Relaxed structures from a DFT study of an O vacancy near the interface of amorphous HfO2 on amorphous SiO2

They can include metastable forms and reference structures, such as a clean host or a free molecule. Learned potentials proposed many of the starting structures, and made any amorphous part.

A periodic cell (Hf40O149Si35, charge -1, net moment 1 μB), relaxed in HSE06:
224
Lattice="11 0 0 0 11 0 0 0 24.3671" pbc="T T T"
O 7.011 3.663 0.025
Hf 7.993 7.36 0.125
Si 7.997 2.374 0.156
Hf 3.254 10.755 0.279
O 0.757 8.656 0.443
O 1.154 3.303 0.561
O 7.065 1.24 0.912
Hf 4.289 7.589 0.938
O 9.295 2.822 1.045
Hf 10.554 4.669 1.142
O 6.205 8.02 1.196
Hf 10.781 10.258 1.22
O 1.522 0.269 1.295
O 8.67 5.842 1.447
O 9.019 8.723 1.377
Hf 7.298 10.118 1.497
O 3.942 0.88 1.887
O 3.414 9.294 1.88
O 9.116 0.165 1.981
Hf 2.236 2.155 2.086
O 0.616 5.909 2.276
O 4.263 3.356 2.441
O 3.405 6.698 2.505
Hf 5.673 1.936 2.703
O 0.204 9.102 2.926
O 5.826 10.799 2.904
O 0.254 1.801 2.974
O 7.392 3 2.956
Hf 9.267 1.938 3.1
O 9.792 4.163 3.188
Hf 7.861 4.976 3.191
Hf 1.621 7.609 3.287
O 7.551 9.172 3.291
O 1.923 3.731 3.379
Hf 9.343 8.309 3.424
Hf 3.663 10.493 3.53
Hf 3.877 4.977 3.645
O 5.923 5.476 3.613
O 2.511 1.061 3.924
O 8.172 0.605 4.332
Hf 0.44 4.955 4.308
O 8.298 6.691 4.272
O 10.879 7.136 4.426
O 2.709 8.823 4.489
O 5.334 1.7 4.631
O 2.196 6.052 4.668
Hf 6.661 10.143 4.835
Hf 1.062 2.116 4.975
O 9.887 2.301 5.204
O 4.67 10.204 5.209
O 9.271 9.097 5.315
O 3.96 3.959 5.385
O 7.617 4.453 5.399
O 6.156 8.23 5.438
Hf 6.517 6.274 5.591
O 4.487 6.372 5.626
O 0.252 0.241 5.651
O 1.367 3.93 5.893
O 10.179 5.297 6.013
Hf 9.167 0.409 6.084
Hf 9.833 7.303 6.209
Hf 4.117 8.408 6.156
Hf 4.435 2.222 6.355
Hf 9.046 3.669 6.54
O 2.439 1.667 6.641
Hf 2.768 5.214 6.626
O 7.28 10.697 6.684
O 8.04 6.763 7.04
O 8.341 1.882 7.187
O 0.402 8.108 7.191
Hf 0.828 10.158 7.164
O 2.762 9.733 7.349
O 4.873 0.582 7.543
O 3.135 7.075 7.507
O 5.887 2.901 7.635
O 9.827 10.378 7.763
O 5.07 8.768 7.909
O 3.407 3.729 7.995
O 0.024 3.059 8.066
O 1.195 5.589 8.051
Hf 6.751 1.001 8.245
O 5.763 5.771 8.166
Hf 1.839 2.267 8.492
O 8.827 4.302 8.455
O 0.924 0.445 8.695
Hf 1.64 7.473 8.829
Hf 7.731 6.019 8.929
Hf 4.005 10.369 8.956
Hf 5.091 4.021 9.281
Hf 10.82 4.652 9.268
Hf 4.873 7.391 9.351
O 3.329 1.298 9.541
O 9.671 6.457 9.519
O 6.067 10.465 9.588
O 8.419 1.108 9.663
O 3.165 8.537 9.687
O 0.385 8.942 9.716
Hf 10.118 10.799 9.74
O 6.92 7.602 9.817
O 3.776 5.817 9.982
O 5.957 2.212 10.091
O 6.898 4.607 10.206
O 1.38 3.584 10.327
O 1.054 6.296 10.512
Hf 7.974 2.886 10.606
O 9.051 9.284 10.678
O 9.822 3.719 10.929
Hf 10.387 7.681 10.986
Hf 7.048 9.371 10.981
O 10.822 0.956 11.132
O 3.979 3.66 11.059
O 5.112 8.345 11.295
O 3.908 10.606 11.308
Hf 4.195 1.684 11.421
Hf 2.58 5.104 11.474
Hf 0.275 2.651 11.917
Si 4.191 9.314 12.228
O 7.303 10.904 12.163
O 2.363 1.893 12.376
O 7.847 2.432 12.471
O 0.398 7.716 12.651
O 7.308 8.22 12.898
O 5.422 1.577 12.951
O 1.018 4.382 13.037
O 3.473 5.947 13.033
O 2.922 8.716 13.026
Si 6.982 1.188 13.068
Si 8.561 7.089 13.101
O 5.236 9.7 13.439
O 0.318 1.95 13.806
Si 1.824 1.415 13.858
O 7.801 5.85 13.904
O 1.869 10.837 13.981
Si 6.247 8.629 14.101
Si 0.044 7.566 14.211
O 9.449 7.799 14.334
O 9.678 4.172 14.397
Si 4.354 6.06 14.367
O 5.448 7.27 14.39
Si 2.272 9.354 14.376
Si 0.268 4.566 14.507
O 7.449 0.896 14.587
O 5.034 4.599 14.577
O 0.431 6.134 14.821
O 2.808 2.06 14.941
O 0.966 8.641 14.974
Si 8.371 4.877 15.063
O 7.122 9.341 15.259
O 3.366 9.356 15.559
O 7.226 3.872 15.655
Si 7.713 10.805 15.719
O 3.568 6.348 15.775
O 0.763 3.857 15.874
Si 5.622 3.896 15.914
O 5.013 2.423 16.215
O 9.268 10.885 16.203
Si 3.476 1.964 16.4
O 8.876 5.727 16.351
O 0.396 1.382 16.841
O 6.887 0.187 17.047
O 3.265 0.506 17.027
Si 0.982 2.892 17.139
Si 3.419 9.919 17.06
O 5.073 4.749 17.197
Si 4.329 6.196 17.202
Si 10.083 0.604 17.409
O 2.583 2.892 17.384
O 5.574 7.201 17.428
O 4.85 9.655 17.685
Si 8.958 5.728 17.949
O 2.398 9.109 18.01
O 9.231 1.729 18.225
Si 6.223 10.274 18.173
O 10.295 6.477 18.443
O 3.265 6.558 18.363
O 0.267 3.364 18.519
O 8.818 4.239 18.527
O 10.439 10.504 18.543
O 7.104 8.98 18.581
O 7.764 6.492 18.651
Si 6.534 7.47 18.695
Si 9.752 3.046 19.016
Si 2.643 7.895 19.062
O 5.998 0.187 19.465
O 1.26 7.5 19.711
Si 10.71 7.172 19.837
Si 9.945 10.164 20.049
O 5.829 7.154 20.11
O 9.936 8.559 20.173
O 3.597 8.425 20.272
O 8.471 10.733 20.378
Si 7.055 0.457 20.638
O 9.651 2.899 20.636
O 7.222 2.046 20.744
O 10.446 6.147 21.068
Si 4.672 7.58 21.143
O 10.964 10.883 21.092
Si 8.337 2.845 21.588
O 3.888 6.295 21.733
O 7.748 4.3 21.944
O 6.378 10.93 21.987
O 5.383 8.496 22.287
O 0.999 7.525 22.52
Si 0.441 0.317 22.568
O 0.988 1.859 22.583
O 5.163 4.226 22.647
Si 10.622 6.6 22.622
O 2.569 4.107 22.787
Si 3.844 5.141 22.888
O 1.741 10.277 22.92
O 8.54 2.06 23.008
Si 6.099 9.753 23.019
Si 6.659 4.612 23.112
O 9.374 7.465 23.108
Si 1.925 2.812 23.533
O 6.768 6.139 23.527
Si 1.597 8.659 23.465
O 10.752 5.38 23.679
O 10.412 10.977 23.73
O 7.458 9.368 23.816
O 3.165 8.588 23.855
O 3.032 1.812 24.167
O 5.19 10.343 24.224
O 3.917 5.906 24.299

A periodic cell (Hf40O150Si35), relaxed in r2SCAN:
225
Lattice="11 0 0 0 11 0 0 0 24.3671" pbc="T T T"
O 7.062 3.654 0.097
Hf 8.034 7.358 0.139
Si 8.057 2.356 0.189
Hf 3.266 10.749 0.293
O 0.835 8.619 0.491
O 1.18 3.288 0.555
O 7.111 1.206 0.918
Hf 4.34 7.594 0.938
O 9.364 2.804 1.079
Hf 10.615 4.67 1.128
Hf 10.815 10.223 1.223
O 1.525 0.283 1.336
O 6.258 8.041 1.255
O 8.72 5.768 1.369
O 9.063 8.694 1.416
Hf 7.337 10.089 1.512
O 3.961 0.863 1.899
O 3.403 9.276 1.9
O 9.186 0.17 2.008
Hf 2.279 2.201 2.095
O 0.568 6.001 2.289
O 4.294 3.307 2.411
O 3.425 6.717 2.496
Hf 5.721 1.906 2.668
O 5.848 10.769 2.893
O 7.457 2.937 2.952
O 0.234 9.12 2.979
O 0.352 1.844 3.098
Hf 9.331 1.913 3.129
Hf 7.864 4.929 3.074
O 1.96 3.912 3.185
O 9.844 4.162 3.218
Hf 1.667 7.657 3.264
O 7.637 9.216 3.342
O 5.936 5.435 3.487
Hf 9.389 8.287 3.484
Hf 3.698 10.489 3.534
Hf 3.85 4.954 3.568
O 2.602 1.115 3.977
O 8.289 6.647 4.136
Hf 0.405 5.038 4.298
O 8.25 0.593 4.373
O 10.917 7.115 4.506
O 2.751 8.824 4.498
O 5.442 1.677 4.617
O 2.189 6.065 4.654
Hf 6.676 10.176 4.844
Hf 1.108 1.917 5.103
O 9.989 2.298 5.226
O 4.686 10.235 5.227
O 3.94 3.916 5.312
O 7.614 4.415 5.327
Hf 6.553 6.277 5.43
O 6.157 8.242 5.36
O 9.322 9.017 5.407
O 4.528 6.329 5.584
O 1.311 3.857 5.692
O 0.325 0.131 5.768
O 10.179 5.268 6.029
Hf 9.229 0.331 6.125
Hf 4.152 8.399 6.14
Hf 4.49 2.211 6.306
Hf 9.878 7.264 6.366
Hf 9.003 3.636 6.51
Hf 2.8 5.201 6.568
O 2.491 1.665 6.658
O 7.325 10.641 6.702
O 7.958 6.698 6.97
O 8.393 1.827 7.175
O 0.542 7.998 7.198
O 2.835 9.793 7.296
Hf 0.871 10.019 7.332
O 4.937 0.594 7.514
O 3.179 7.049 7.461
O 5.967 2.9 7.565
O 9.826 10.316 7.817
O 3.455 3.727 7.935
O 5.115 8.754 7.894
O 0.052 3.021 7.976
O 1.283 5.481 7.994
Hf 6.805 0.975 8.235
O 5.702 5.756 8.273
O 8.795 4.248 8.435
Hf 1.859 2.262 8.529
O 0.957 0.445 8.762
Hf 7.733 6.026 8.905
Hf 1.759 7.33 8.912
Hf 4.049 10.395 8.93
O 9.751 6.549 9.073
Hf 5.156 3.949 9.189
Hf 10.807 4.629 9.163
Hf 4.877 7.41 9.351
O 3.405 1.337 9.505
O 3.186 8.627 9.632
O 0.454 8.899 9.599
O 6.115 10.453 9.575
O 8.469 1.109 9.663
O 6.935 7.61 9.798
Hf 10.12 10.812 9.777
O 6.006 2.188 10.042
O 3.451 6.064 9.964
O 6.917 4.596 10.191
O 1.391 3.532 10.268
O 0.895 6.172 10.489
Hf 8.005 2.904 10.587
O 9.06 9.283 10.656
Hf 10.352 7.639 10.83
O 9.849 3.73 10.856
O 4.021 3.74 10.951
Hf 7.054 9.364 10.982
O 10.837 0.922 11.195
O 5.112 8.37 11.293
O 3.933 10.658 11.287
Hf 4.207 1.736 11.4
Hf 2.542 5.082 11.463
O 8.904 6.619 11.83
Hf 0.266 2.66 11.891
Si 4.181 9.355 12.207
O 7.308 10.894 12.171
O 2.388 1.97 12.339
O 7.894 2.429 12.454
O 0.332 7.856 12.506
O 5.447 1.63 12.91
O 1.013 4.393 12.975
O 3.464 5.915 13.018
O 7.23 8.208 12.963
O 2.903 8.736 12.979
Si 7 1.203 13.054
Si 8.357 7.037 13.27
O 5.194 9.755 13.445
Si 1.864 1.487 13.837
O 0.338 1.965 13.783
O 2.011 10.916 13.977
O 7.681 5.843 14.117
Si 0.037 7.628 14.065
O 9.429 7.783 14.236
Si 6.157 8.675 14.154
O 9.653 4.189 14.262
Si 2.279 9.391 14.341
Si 0.244 4.611 14.432
Si 4.309 6.048 14.379
O 5.351 7.315 14.43
O 7.418 0.922 14.589
O 5.056 4.616 14.605
O 0.434 6.194 14.662
O 2.815 2.216 14.898
O 0.909 8.725 14.857
Si 8.39 4.775 15.119
O 7.06 9.381 15.3
O 3.341 9.3 15.554
O 7.225 3.809 15.731
Si 7.681 10.851 15.745
O 0.716 3.935 15.822
O 3.465 6.293 15.762
Si 5.608 3.913 15.963
O 9.242 10.924 16.209
O 4.962 2.454 16.285
Si 3.406 2.019 16.386
O 9.097 5.501 16.376
O 0.323 1.472 16.826
O 3.087 0.529 16.895
Si 3.361 9.955 17.028
O 6.897 0.274 17.085
Si 0.911 2.983 17.108
O 5.086 4.83 17.217
Si 4.209 6.208 17.208
Si 10.03 0.677 17.419
O 2.513 2.95 17.372
O 5.319 7.361 17.462
O 4.799 9.863 17.671
Si 8.936 5.737 17.956
O 2.395 9.103 18
O 9.172 1.819 18.223
O 7.63 6.572 18.243
Si 6.186 10.384 18.206
O 3.106 6.489 18.362
O 0.176 3.493 18.467
O 10.215 6.557 18.48
Si 6.438 7.527 18.619
O 7.006 9.044 18.601
O 10.399 10.582 18.559
O 8.721 4.345 18.738
Si 9.702 3.117 19.049
Si 2.61 7.887 19.059
O 5.98 0.285 19.512
O 1.213 7.608 19.749
Si 10.669 7.238 19.863
O 5.894 7.096 20.086
Si 9.918 10.215 20.066
O 3.646 8.37 20.226
O 9.863 8.607 20.198
O 8.457 10.809 20.408
Si 7.042 0.529 20.688
O 9.688 2.891 20.668
O 7.219 2.118 20.816
O 10.44 6.176 21.074
Si 4.73 7.549 21.117
O 10.976 10.883 21.105
Si 8.384 2.871 21.637
O 3.952 6.275 21.746
O 7.83 4.334 22.037
O 6.381 10.975 22.04
O 5.435 8.501 22.247
O 1.043 7.508 22.534
Si 0.455 0.301 22.582
O 1.006 1.843 22.596
Si 10.663 6.591 22.628
O 5.214 4.203 22.701
O 2.61 4.095 22.792
Si 3.89 5.127 22.907
O 1.76 10.263 22.948
O 8.599 2.057 23.042
Si 6.123 9.751 23.026
O 9.427 7.461 23.146
Si 6.7 4.611 23.18
Si 1.957 2.797 23.527
Si 1.646 8.635 23.484
O 6.76 6.148 23.592
O 10.816 5.353 23.665
O 10.424 10.942 23.744
O 3.22 8.575 23.848
O 7.49 9.359 23.822
O 3.065 1.798 24.174
O 3.943 5.898 24.323
O 5.205 10.297 24.256

A periodic cell (Hf80O299Si70, charge +2), relaxed in HSE06:
449
Lattice="11 11 0 -11 11 0 0 0 24.3671" pbc="T T T"
Hf -2.973 7.352 0.109
O -3.988 14.678 0.063
O 7.021 14.67 0.098
Hf -2.984 18.364 0.12
Hf 3.222 10.742 0.239
Hf -7.639 10.791 0.215
Si -3.016 13.378 0.183
Si 7.977 13.35 0.174
O 0.753 8.64 0.419
O 1.208 3.275 0.555
O 1.163 14.281 0.572
O 0.829 19.799 0.604
Hf -6.659 7.602 0.906
Hf 4.309 7.62 0.875
O 7.002 12.229 0.904
O -3.949 12.266 0.969
O -1.702 2.787 1.052
Hf -0.408 4.621 1.113
O -1.694 13.831 1.056
Hf -0.402 15.671 1.135
O -4.741 8.047 1.216
O 6.22 8.005 1.225
Hf -0.235 10.231 1.2
O -9.288 11.292 1.298
O 1.515 11.252 1.293
O -2.279 5.791 1.393
O -1.966 8.706 1.384
O -2.278 16.8 1.425
O -2.023 19.684 1.426
Hf -0.13 21.491 1.416
Hf -3.715 10.103 1.472
Hf 7.259 10.072 1.49
O -7.493 9.306 1.876
O 3.346 9.259 1.869
O -6.964 11.93 1.861
O 3.911 11.861 1.869
O 9.004 11.139 1.985
O -1.891 11.161 1.957
Hf -8.722 13.141 2.051
Hf 2.199 13.123 2.076
O 0.626 5.873 2.289
O 0.637 16.937 2.3
O 3.442 6.707 2.458
O 4.176 14.34 2.462
O -6.825 14.408 2.531
O 3.428 17.719 2.476
Hf 5.637 12.922 2.635
Hf -5.319 12.983 2.7
O 0.151 1.355 2.872
O 0.217 9.074 2.921
O -5.129 10.836 2.931
O 5.786 10.786 2.896
O 7.355 13.971 2.917
O 0.259 12.683 3.024
O -3.58 14.029 2.977
O 0.201 20.176 3.001
Hf -1.757 1.886 3.092
Hf -3.149 4.929 3.071
Hf -1.71 12.911 3.069
Hf -3.07 15.981 3.144
O -1.218 4.127 3.19
Hf 1.648 7.612 3.224
O -1.146 15.174 3.222
Hf 1.652 18.691 3.212
O -3.399 9.214 3.3
O 1.48 3.452 3.391
Hf -1.643 8.289 3.427
O 7.551 9.214 3.355
O 1.752 14.643 3.427
Hf -1.658 19.348 3.42
O -5.089 5.466 3.527
Hf -7.252 10.495 3.492
Hf 3.66 10.455 3.494
Hf 3.9 16.012 3.623
O -4.988 16.546 3.577
Hf 4.039 5.123 3.669
O -8.428 12.06 3.906
O 2.56 12.055 3.952
O -2.718 6.653 4.163
O -2.661 17.712 4.24
Hf 0.366 4.985 4.303
Hf 0.419 16.066 4.318
O -0.09 7.098 4.441
O -2.744 11.629 4.353
O 8.192 11.626 4.384
O -0.049 18.174 4.437
O -8.239 8.819 4.46
O 2.736 8.763 4.478
O 2.2 5.976 4.573
O -5.604 12.736 4.637
O 5.403 12.677 4.607
O 2.212 17.051 4.625
Hf -4.294 10.166 4.839
Hf 6.629 10.216 4.837
Hf 1.142 2.001 4.985
Hf 1.137 13.057 5.002
O -0.987 2.344 5.145
O -6.287 10.213 5.199
O 4.632 10.222 5.211
O -0.987 13.393 5.205
O 3.9 3.931 5.322
O -3.402 4.419 5.327
O -1.706 9.032 5.343
O -1.649 20.125 5.346
O -4.828 8.24 5.385
O 6.157 8.279 5.444
O 3.905 14.928 5.355
O -3.351 15.492 5.407
Hf -4.435 6.287 5.462
O 4.538 6.344 5.536
Hf -4.392 17.343 5.547
O 4.528 17.324 5.619
O -10.682 11.192 5.679
O 0.307 11.236 5.694
O 1.28 3.9 5.805
O 1.277 14.946 5.853
O -0.854 5.281 5.986
O -0.792 16.37 6.009
Hf -6.846 8.408 6.129
Hf 4.135 8.403 6.133
Hf 9.239 11.335 6.082
Hf -1.773 11.455 6.1
Hf -1.157 7.285 6.265
Hf 4.475 13.199 6.285
Hf -6.521 13.255 6.337
Hf -1.084 18.38 6.251
Hf -1.995 3.64 6.481
Hf -1.918 14.715 6.519
Hf 2.75 5.18 6.566
O -8.545 12.675 6.612
O 2.46 12.703 6.635
Hf 2.774 16.209 6.614
O -3.647 10.728 6.682
O 7.329 10.656 6.696
O -3.02 6.705 6.994
O -2.912 17.83 7.028
O 0.462 8.077 7.143
Hf -10.076 10.102 7.189
Hf 0.835 10.115 7.222
O 8.414 12.832 7.154
O -2.601 12.933 7.176
O 2.786 9.738 7.345
O -8.13 9.798 7.27
O 0.48 19.076 7.305
O 3.15 7.046 7.424
O -6.047 11.614 7.497
O 4.905 11.586 7.527
O 5.952 13.879 7.55
O 3.123 18.075 7.465
O -5.072 13.941 7.62
O 9.886 10.315 7.779
O -1.155 10.415 7.778
O 3.425 3.723 7.941
O -5.875 8.738 7.889
O 5.078 8.761 7.915
O 0.059 3.016 8.037
O 1.239 5.548 7.986
O 3.44 14.76 7.982
O 0.044 14.054 8.119
O 5.77 5.808 8.155
Hf -4.187 12.033 8.224
Hf 6.805 11.972 8.204
O 1.237 16.549 8.175
O -5.288 5.751 8.324
O -2.163 4.282 8.392
O -2.12 15.378 8.424
Hf 1.862 2.252 8.505
Hf 1.874 13.292 8.514
O -10.024 11.399 8.712
O 0.986 11.467 8.712
Hf 1.685 7.436 8.786
Hf -3.221 6.02 8.93
Hf -6.91 10.414 8.908
Hf 4.013 10.378 8.926
Hf -3.301 17.026 8.875
Hf 1.801 18.377 8.997
Hf -0.171 4.639 9.179
O -1.225 6.532 9.193
Hf 5.194 14.923 9.189
Hf -5.899 15.031 9.251
Hf -0.191 15.626 9.305
Hf -6.084 7.418 9.352
Hf 4.894 7.404 9.372
O -4.844 10.472 9.541
O -7.611 12.322 9.505
O 3.388 12.351 9.522
O -7.773 8.666 9.636
O 0.436 8.965 9.584
O 6.108 10.453 9.558
O 8.456 12.058 9.642
O -1.378 17.503 9.574
O 3.193 8.532 9.679
Hf 10.137 10.804 9.734
O -2.535 12.145 9.672
O -4.034 7.623 9.782
Hf -0.831 10.841 9.752
O 0.47 19.877 9.846
O 3.762 5.839 9.938
O 6.956 7.579 9.88
O 6.019 13.174 10.038
O 3.429 17.129 10.015
O -5.02 13.22 10.081
O -4.035 4.556 10.175
O -4.083 15.609 10.175
O 1.406 3.58 10.272
O 1.385 14.604 10.376
O 1.052 6.286 10.46
Hf -3.04 13.878 10.642
Hf 8.021 13.857 10.598
O -1.893 9.329 10.67
O 9.058 9.261 10.698
O 0.948 17.346 10.766
O -1.154 3.722 10.85
Hf -0.597 7.678 10.866
Hf -3.901 9.381 10.95
Hf -0.639 18.687 10.903
Hf 7.029 9.411 10.952
O -6.992 14.689 11.022
O -1.192 14.738 10.963
O 4.05 14.756 10.954
O -0.154 0.956 11.105
O -0.129 11.982 11.161
O -5.825 8.37 11.278
O 5.153 8.386 11.316
O -6.995 10.649 11.262
O 3.923 10.648 11.267
Hf 2.582 5.096 11.448
Hf -6.779 12.714 11.411
Hf 4.193 12.745 11.405
Hf 2.592 16.108 11.518
Hf 0.284 2.673 11.875
O -2.056 6.669 11.851
Hf 0.275 13.677 11.959
Si -6.778 9.34 12.164
Si 4.175 9.358 12.2
O -3.758 10.872 12.199
O 7.326 10.871 12.2
O -8.63 12.931 12.311
O 2.408 12.995 12.401
O 0.364 7.863 12.547
O -3.151 13.404 12.495
O 7.899 13.397 12.461
O -8.137 8.715 12.791
O 5.451 12.603 12.891
O -1.112 18.174 12.922
O 1.037 4.378 12.974
O 3.483 5.911 13.02
O -3.773 8.198 12.97
O 2.925 8.738 13.001
O -5.587 12.604 12.964
O 7.401 8.222 13.099
Si -4.039 12.177 13.098
Si 6.999 12.186 13.07
O 0.995 15.413 13.105
O 3.498 16.929 13.073
Si -2.62 7.057 13.288
O 5.214 9.76 13.416
O -5.875 9.688 13.493
O 0.312 1.927 13.74
Si -9.164 12.458 13.797
O 0.368 12.979 13.847
Si -2.545 18.251 13.84
O -9.025 10.879 13.895
Si 1.888 12.477 13.89
O 1.994 10.9 13.968
O -3.284 5.845 14.115
Si 0.056 7.621 14.1
Si -8.797 9.34 14.136
O -1.326 4.184 14.247
Si -4.828 8.662 14.17
Si 6.138 8.69 14.158
O -3.179 16.838 14.189
O 0.736 19.666 14.23
O 5.403 7.287 14.341
O -1.55 7.792 14.26
Si 0.262 4.598 14.433
Si 4.337 6.032 14.371
Si 2.288 9.388 14.362
O -1.338 15.101 14.445
Si 4.342 17.043 14.439
Si -0.244 18.466 14.437
O -5.623 7.31 14.519
O -3.569 11.909 14.614
O 7.393 11.912 14.61
Si 0.257 15.498 14.579
O -5.936 15.596 14.614
O 5.095 15.619 14.631
O 0.453 6.177 14.668
O 0.94 8.704 14.895
O -8.228 13.167 14.874
O 0.394 17.114 14.899
O 2.845 13.149 14.974
Si -2.576 4.778 15.115
O -1.68 18.864 15.084
O -3.887 9.379 15.273
O 6.984 9.39 15.334
Si -2.615 15.705 15.252
O -7.962 9.127 15.479
O 3.359 9.327 15.567
O -3.741 3.827 15.745
Si -3.232 10.824 15.737
O 0.725 3.899 15.813
O 3.556 6.336 15.769
Si 7.59 10.864 15.796
O -3.825 14.763 15.761
O 3.451 17.237 15.795
Si -5.449 14.844 15.975
O 0.756 14.856 15.962
Si 5.65 14.922 15.988
O -1.655 10.92 16.135
O 9.129 10.902 16.31
O -6.096 13.38 16.26
O 5.026 13.458 16.284
O -1.853 5.48 16.37
Si -7.654 12.937 16.364
Si 3.494 12.99 16.442
O -2.002 16.481 16.515
O 0.226 1.456 16.82
O -8.001 11.427 16.794
Si -7.655 9.867 16.893
O 0.44 12.374 16.901
O 3.281 11.504 16.988
Si 0.86 2.943 17.107
Si 3.38 9.914 17.07
O -3.929 11.209 17.13
O 6.714 11.263 17.079
Si 4.314 6.2 17.205
O -6.102 9.883 17.22
Si 0.998 13.882 17.231
O -5.994 15.725 17.234
O 5.088 15.81 17.243
Si 4.134 17.131 17.267
O 2.458 2.839 17.374
O 5.596 7.175 17.367
Si -0.914 11.617 17.41
O 2.602 13.894 17.448
Si 9.954 11.686 17.477
O -5.851 7.34 17.606
O 4.778 9.616 17.761
Si -2.123 5.742 17.93
O -8.468 9.038 17.998
O 2.322 9.136 18.003
O -3.488 6.524 18.075
Si -4.846 10.322 18.09
Si -1.99 16.703 18.108
Si 6.139 10.295 18.218
O -1.758 12.782 18.187
O 9.092 12.838 18.241
O 3.257 6.609 18.35
O 2.99 17.375 18.391
O 0.124 3.478 18.454
O -0.911 6.616 18.491
O 7.089 9.023 18.522
O -0.632 10.5 18.545
O -0.659 17.512 18.518
Si -4.623 7.454 18.646
Si 6.534 7.505 18.644
O -4.114 8.979 18.606
O 10.369 10.634 18.636
O 0.276 14.354 18.603
O -3.216 17.549 18.618
O -2.319 4.369 18.743
O -2.159 15.28 18.817
Si -1.352 3.133 19.055
Si 2.589 7.92 19.055
Si -1.233 14.013 19.108
Si 2.659 18.832 19.076
O -5.138 11.214 19.394
O 5.923 11.169 19.536
O 1.196 7.492 19.66
O 1.26 18.709 19.805
Si -0.354 7.215 19.868
Si -0.266 18.259 19.897
O 5.801 7.217 20.048
Si -1.137 10.19 20.055
Si 9.879 10.213 20.128
O -5.021 7 20.153
O -7.244 8.299 20.181
O -1.122 19.602 20.196
O 3.529 8.438 20.283
O -1.104 8.595 20.266
O -2.636 10.734 20.302
O 8.392 10.749 20.451
Si -4.059 11.444 20.573
O -1.383 2.893 20.667
Si 6.98 11.482 20.7
O -1.36 13.737 20.706
O -3.857 13.023 20.764
O 7.161 13.072 20.78
O -0.564 6.133 21.061
Si -6.225 7.47 21.134
Si 4.651 7.601 21.104
O -0.135 10.937 21.093
O -0.475 17.207 21.113
O 10.878 10.884 21.216
Si -2.699 2.846 21.617
Si -2.707 13.767 21.614
O 3.913 6.289 21.689
O 3.929 17.226 21.716
O -4.711 10.855 21.914
O -3.257 4.305 22.009
O -3.226 15.25 21.973
O 6.302 10.977 22.063
O -5.58 8.407 22.309
O 5.369 8.498 22.267
O 1.02 7.492 22.499
O 1.011 1.887 22.574
Si -0.343 6.554 22.611
Si 0.394 11.329 22.557
Si -10.561 11.356 22.646
O 0.956 12.865 22.588
O -5.816 15.228 22.651
O 5.16 15.183 22.729
Si -0.325 17.632 22.67
O 1.028 18.571 22.659
O 2.587 4.133 22.77
O 2.56 15.096 22.796
Si 3.87 5.156 22.856
O 1.693 10.277 22.888
Si 3.845 16.115 22.904
Si -4.855 9.694 22.987
Si 6.078 9.736 23.032
O -9.251 10.32 22.969
O -2.527 12.993 23.044
O 8.501 13.038 23.026
O -1.585 7.413 23.121
Si -4.322 15.606 23.121
O -1.585 18.48 23.143
Si -4.35 4.603 23.174
Si 1.579 8.655 23.427
Si 1.976 2.821 23.498
Si 1.919 13.796 23.519
O -4.203 17.137 23.525
O -4.262 6.134 23.593
Si 1.6 19.732 23.582
O -0.191 5.332 23.668
O -0.607 10.982 23.742
O -0.198 16.387 23.701
O 3.151 8.618 23.812
O -3.477 9.345 23.766
O 7.453 9.345 23.801
O -7.802 8.649 23.874
O 10.485 11.093 23.891
O -7.89 12.83 24.106
O 3.022 12.783 24.142
O 3.936 5.939 24.261
O 5.181 10.244 24.297
O -5.696 10.298 24.253
O 3.893 16.923 24.294
